Relaxed surfaces of CuAsSe (Pbcn)

Miller indices refer to the conventional cell with roughly a = 11.8 Å, b = 6.8 Å, c = 19.2 Å. A slab's termination, or an adsorbate's site, needn't be the most stable one. Unless it was free, the lattice is the bulk crystal's, which may come from another functional.

A (100) slab (24 As, 24 Cu and 24 Se atoms), relaxed in r2SCAN:
72
Lattice="6.7857 0 0 0 19.2654 0 0 0 24.0371" pbc="T T F"
Se 2.962 3.505 7.022
Se 3.823 13.138 7.022
Se 5.334 0.36 7.094
Se 6.001 6.623 7.073
Se 1.451 9.992 7.094
Se 0.785 16.255 7.073
Cu 4.017 5.503 7.536
Cu 6.213 8.909 7.526
Cu 2.769 15.135 7.536
Cu 0.573 18.541 7.526
Cu 5.106 2.674 7.565
Cu 1.68 12.307 7.565
As 2.479 6.836 8.842
As 4.307 16.468 8.842
As 2.11 0.37 8.878
As 6.722 3.611 8.946
As 4.675 10.003 8.878
As 0.064 13.244 8.946
As 2.287 2.865 9.243
As 4.499 12.498 9.243
As 0.091 6.146 9.255
As 2.269 9.352 9.257
As 6.694 15.779 9.255
As 4.517 18.985 9.257
Cu 3.475 3.798 11.037
Se 3.349 6.198 11.01
Se 5.596 9.394 11.032
Cu 3.311 13.43 11.037
Se 3.437 15.83 11.01
Se 1.19 19.026 11.032
Cu 5.731 0.59 11.081
Se 5.727 2.983 11.056
Cu 5.617 7.001 11.067
Cu 1.055 10.223 11.081
Se 1.058 12.616 11.056
Cu 1.168 16.634 11.067
Cu 2.338 0.59 12.957
Se 2.335 2.983 12.981
Cu 0.082 3.798 13
Se 6.742 6.198 13.027
Cu 2.224 7.001 12.97
Se 2.203 9.394 13.005
Cu 4.448 10.223 12.957
Se 4.451 12.616 12.981
Cu 6.704 13.43 13
Se 0.044 15.83 13.027
Cu 4.561 16.634 12.97
Se 4.583 19.026 13.005
As 5.68 2.865 14.794
As 3.484 6.146 14.782
As 5.662 9.352 14.78
As 1.106 12.498 14.794
As 3.302 15.779 14.782
As 1.124 18.985 14.78
As 3.329 3.611 15.091
As 3.457 13.244 15.091
As 5.503 0.37 15.159
As 5.872 6.836 15.195
As 1.283 10.003 15.159
As 0.914 16.468 15.195
Cu 1.713 2.674 16.472
Cu 0.624 5.503 16.501
Cu 2.82 8.909 16.511
Cu 5.073 12.307 16.472
Cu 6.162 15.135 16.501
Cu 3.965 18.541 16.511
Se 1.941 0.36 16.943
Se 4.844 9.992 16.943
Se 6.355 3.505 17.016
Se 2.608 6.623 16.964
Se 0.43 13.138 17.016
Se 4.178 16.255 16.964

A (001) slab (24 As, 24 Cu and 24 Se atoms), relaxed in r2SCAN:
72
Lattice="6.7857 0 0 0 11.7849 0 0 0 31.2644" pbc="T T F"
As 3.327 6.113 7.061
As 6.72 11.564 7.061
Se 0.1 7.861 7.241
Se 3.493 9.816 7.241
Cu 3.243 1.966 7.702
Cu 6.636 3.926 7.702
Se 0.937 1.872 7.836
Se 4.33 4.021 7.836
As 4.504 0.047 8.012
As 1.111 5.846 8.012
Cu 4.615 7.845 8.041
Cu 1.222 9.832 8.041
Cu 0.979 2.021 10.226
Cu 4.372 3.872 10.226
As 1.204 6.118 10.512
Se 4.659 7.844 10.474
Se 1.266 9.833 10.474
As 4.597 11.56 10.512
As 2.188 0.189 11.129
Se 5.519 1.943 11.111
Se 2.126 3.949 11.111
As 5.581 5.703 11.129
Cu 2.443 7.935 11.362
Cu 5.836 9.743 11.362
Cu 5.534 1.971 13.497
Cu 2.142 3.921 13.497
As 5.768 6.073 13.628
As 2.376 11.604 13.628
Se 2.425 7.861 13.757
Se 5.817 9.816 13.757
Se 3.272 1.964 14.311
Se 6.665 3.929 14.311
As 0.009 0.169 14.359
As 3.402 5.724 14.359
Cu 0.171 7.866 14.564
Cu 3.564 9.811 14.564
Cu 3.564 1.974 16.7
Cu 0.171 3.919 16.7
As 3.402 6.061 16.905
As 0.009 11.616 16.905
Se 6.665 7.856 16.954
Se 3.272 9.821 16.954
Se 5.817 1.969 17.507
Se 2.425 3.924 17.507
As 2.376 0.181 17.637
As 5.768 5.712 17.637
Cu 2.142 7.864 17.768
Cu 5.534 9.814 17.768
Cu 5.836 2.042 19.902
Cu 2.443 3.85 19.902
As 5.581 6.082 20.136
As 2.188 11.596 20.136
Se 2.126 7.835 20.153
Se 5.519 9.842 20.153
As 4.597 0.225 20.753
Se 1.266 1.952 20.79
Se 4.659 3.94 20.79
As 1.204 5.667 20.753
Cu 4.372 7.913 21.038
Cu 0.979 9.764 21.038
Cu 1.222 1.953 23.223
Cu 4.615 3.939 23.223
As 1.111 5.939 23.253
As 4.504 11.738 23.253
Se 4.33 7.764 23.428
Se 0.937 9.913 23.428
Cu 6.636 7.859 23.563
Cu 3.243 9.819 23.563
Se 3.493 1.969 24.024
Se 0.1 3.924 24.024
As 6.72 0.221 24.204
As 3.327 5.672 24.204
